Relaxed structures: Ti4AgC3

The amount of Au in Ti4AgC3 was varied, by putting it in place of one Ag atom in cells of 48 and 32 atoms. In each cell the atoms and the lattice relaxed.

Ti4AgC3 (P63/mmc), relaxed in r2SCAN+SOC:
{"group": "P6_3/mmc", "cell": {"a": 3.07, "c": 23.903}, "sites": [["Ag", "2c", "1/3", "2/3", 0.25], ["C", "2a", 0, 0, 0], ["C", "4f", "1/3", "2/3", 0.6069], ["Ti", "4e", 0, 0, 0.1511], ["Ti", "4f", "1/3", "2/3", 0.0502]]}

Ti4AgC3 (P63/mmc), relaxed in HSE12:
{"group": "P6_3/mmc", "cell": {"a": 3.05, "c": 23.948}, "sites": [["Ag", "2c", "1/3", "2/3", 0.25], ["C", "2a", 0, 0, 0], ["C", "4f", "1/3", "2/3", 0.6061], ["Ti", "4e", 0, 0, 0.1501], ["Ti", "4f", "1/3", "2/3", 0.0498]]}

Au substituting for Ag in Ti4AgC3 (P63/mmc), 16.7% Au, relaxed in r2SCAN:
{"group": "P-62m", "cell": {"a": 5.318, "c": 23.826}, "sites": [["Ag", "2c", "1/3", "2/3", 0], ["Ag", "3g", 0, 0.3333, 0.5], ["Au", "1a", 0, 0, 0], ["C", "2e", 0, 0, 0.3564], ["C", "4h", "1/3", "2/3", 0.3564], ["C", "6i", 0, 0.3334, 0.142], ["C", "6i", 0, 0.6666, 0.2492], ["Ti", "2e", 0, 0, 0.1988], ["Ti", "4h", "1/3", "2/3", 0.1987], ["Ti", "6i", 0, 0.3334, 0.2996], ["Ti", "6i", 0, 0.6667, 0.4007], ["Ti", "6i", 0, 0.6699, 0.0975]]}

Au substituting for Ag in Ti4AgC3 (P63/mmc), 16.7% Au, relaxed in PBEsol:
{"group": "P-62m", "cell": {"a": 5.277, "c": 23.582}, "sites": [["Ag", "2c", "1/3", "2/3", 0], ["Ag", "3g", 0, 0.3333, 0.5], ["Au", "1a", 0, 0, 0], ["C", "2e", 0, 0, 0.3565], ["C", "4h", "1/3", "2/3", 0.3565], ["C", "6i", 0, 0.3335, 0.1422], ["C", "6i", 0, 0.6666, 0.2493], ["Ti", "2e", 0, 0, 0.1989], ["Ti", "4h", "1/3", "2/3", 0.1987], ["Ti", "6i", 0, 0.3334, 0.2999], ["Ti", "6i", 0, 0.6667, 0.4012], ["Ti", "6i", 0, 0.6698, 0.0973]]}

Au substituting for Ag in Ti4AgC3 (P63/mmc), 16.7% Au, relaxed in HSE06:
{"group": "P-62m", "cell": {"a": 5.291, "c": 23.866}, "sites": [["Ag", "2c", "1/3", "2/3", 0], ["Ag", "3g", 0, 0.3332, 0.5], ["Au", "1a", 0, 0, 0], ["C", "2e", 0, 0, 0.3556], ["C", "4h", "1/3", "2/3", 0.3556], ["C", "6i", 0, 0.3332, 0.1426], ["C", "6i", 0, 0.6665, 0.2491], ["Ti", "2e", 0, 0, 0.1991], ["Ti", "4h", "1/3", "2/3", 0.199], ["Ti", "6i", 0, 0.3333, 0.2991], ["Ti", "6i", 0, 0.6667, 0.3997], ["Ti", "6i", 0, 0.6696, 0.0984]]}

Au substituting for Ag in Ti4AgC3 (P63/mmc), 16.7% Au, relaxed in HSE12:
{"group": "P-62m", "cell": {"a": 5.282, "c": 23.867}, "sites": [["Ag", "2c", "1/3", "2/3", 0], ["Ag", "3g", 0, 0.3332, 0.5], ["Au", "1a", 0, 0, 0], ["C", "2e", 0, 0, 0.3554], ["C", "4h", "1/3", "2/3", 0.3555], ["C", "6i", 0, 0.3331, 0.1427], ["C", "6i", 0, 0.6665, 0.2491], ["Ti", "2e", 0, 0, 0.1991], ["Ti", "4h", "1/3", "2/3", 0.199], ["Ti", "6i", 0, 0.3333, 0.299], ["Ti", "6i", 0, 0.6666, 0.3996], ["Ti", "6i", 0, 0.6693, 0.0984]]}

Au substituting for Ag in Ti4AgC3 (P63/mmc), 25% Au, relaxed in r2SCAN:
{"group": "P-6m2", "cell": {"a": 3.072, "c": 47.606}, "sites": [["Ag", "1b", 0, 0, 0.5], ["Ag", "2h", "1/3", "2/3", 0.249], ["Au", "1a", 0, 0, 0], ["C", "2g", 0, 0, 0.1771], ["C", "2g", 0, 0, 0.3208], ["C", "2h", "1/3", "2/3", 0.0699], ["C", "2h", "1/3", "2/3", 0.4282], ["C", "2i", "2/3", "1/3", 0.1234], ["C", "2i", "2/3", "1/3", 0.3745], ["Ti", "2g", 0, 0, 0.0982], ["Ti", "2g", 0, 0, 0.3997], ["Ti", "2h", "1/3", "2/3", 0.1487], ["Ti", "2h", "1/3", "2/3", 0.3493], ["Ti", "2i", "2/3", "1/3", 0.0474], ["Ti", "2i", "2/3", "1/3", 0.1993], ["Ti", "2i", "2/3", "1/3", 0.2987], ["Ti", "2i", "2/3", "1/3", 0.4503]]}

Au substituting for Ag in Ti4AgC3 (P63/mmc), 25% Au, relaxed in PBEsol:
{"group": "P-6m2", "cell": {"a": 3.048, "c": 47.109}, "sites": [["Ag", "1b", 0, 0, 0.5], ["Ag", "2h", "1/3", "2/3", 0.2492], ["Au", "1a", 0, 0, 0], ["C", "2g", 0, 0, 0.1774], ["C", "2g", 0, 0, 0.321], ["C", "2h", "1/3", "2/3", 0.0702], ["C", "2h", "1/3", "2/3", 0.4282], ["C", "2i", "2/3", "1/3", 0.1238], ["C", "2i", "2/3", "1/3", 0.3746], ["Ti", "2g", 0, 0, 0.0984], ["Ti", "2g", 0, 0, 0.3998], ["Ti", "2h", "1/3", "2/3", 0.149], ["Ti", "2h", "1/3", "2/3", 0.3493], ["Ti", "2i", "2/3", "1/3", 0.0476], ["Ti", "2i", "2/3", "1/3", 0.1998], ["Ti", "2i", "2/3", "1/3", 0.2986], ["Ti", "2i", "2/3", "1/3", 0.4506]]}

Au substituting for Ag in Ti4AgC3 (P63/mmc), 25% Au, relaxed in r2SCAN+SOC:
{"group": "P-6m2", "cell": {"a": 3.072, "c": 47.573}, "sites": [["Ag", "1b", 0, 0, 0.5], ["Ag", "2h", "1/3", "2/3", 0.2488], ["Au", "1a", 0, 0, 0], ["C", "2g", 0, 0, 0.177], ["C", "2g", 0, 0, 0.3207], ["C", "2h", "1/3", "2/3", 0.0696], ["C", "2h", "1/3", "2/3", 0.4281], ["C", "2i", "2/3", "1/3", 0.1233], ["C", "2i", "2/3", "1/3", 0.3744], ["Ti", "2g", 0, 0, 0.098], ["Ti", "2g", 0, 0, 0.3996], ["Ti", "2h", "1/3", "2/3", 0.1485], ["Ti", "2h", "1/3", "2/3", 0.3492], ["Ti", "2i", "2/3", "1/3", 0.0471], ["Ti", "2i", "2/3", "1/3", 0.1992], ["Ti", "2i", "2/3", "1/3", 0.2985], ["Ti", "2i", "2/3", "1/3", 0.4503]]}

Au substituting for Ag in Ti4AgC3 (P63/mmc), 25% Au, relaxed in HSE06:
{"group": "P-6m2", "cell": {"a": 3.056, "c": 47.677}, "sites": [["Ag", "1b", 0, 0, 0.5], ["Ag", "2h", "1/3", "2/3", 0.2489], ["Au", "1a", 0, 0, 0], ["C", "2g", 0, 0, 0.1767], ["C", "2g", 0, 0, 0.3211], ["C", "2h", "1/3", "2/3", 0.0701], ["C", "2h", "1/3", "2/3", 0.4278], ["C", "2i", "2/3", "1/3", 0.1233], ["C", "2i", "2/3", "1/3", 0.3745], ["Ti", "2g", 0, 0, 0.0982], ["Ti", "2g", 0, 0, 0.3995], ["Ti", "2h", "1/3", "2/3", 0.1484], ["Ti", "2h", "1/3", "2/3", 0.3494], ["Ti", "2i", "2/3", "1/3", 0.0477], ["Ti", "2i", "2/3", "1/3", 0.1987], ["Ti", "2i", "2/3", "1/3", 0.2991], ["Ti", "2i", "2/3", "1/3", 0.4498]]}

Au substituting for Ag in Ti4AgC3 (P63/mmc), 25% Au, relaxed in HSE12:
{"group": "P-6m2", "cell": {"a": 3.05, "c": 47.675}, "sites": [["Ag", "1b", 0, 0, 0.5], ["Ag", "2h", "1/3", "2/3", 0.2489], ["Au", "1a", 0, 0, 0], ["C", "2g", 0, 0, 0.1766], ["C", "2g", 0, 0, 0.3212], ["C", "2h", "1/3", "2/3", 0.0701], ["C", "2h", "1/3", "2/3", 0.4277], ["C", "2i", "2/3", "1/3", 0.1233], ["C", "2i", "2/3", "1/3", 0.3744], ["Ti", "2g", 0, 0, 0.0982], ["Ti", "2g", 0, 0, 0.3995], ["Ti", "2h", "1/3", "2/3", 0.1483], ["Ti", "2h", "1/3", "2/3", 0.3494], ["Ti", "2i", "2/3", "1/3", 0.0477], ["Ti", "2i", "2/3", "1/3", 0.1987], ["Ti", "2i", "2/3", "1/3", 0.2991], ["Ti", "2i", "2/3", "1/3", 0.4498]]}
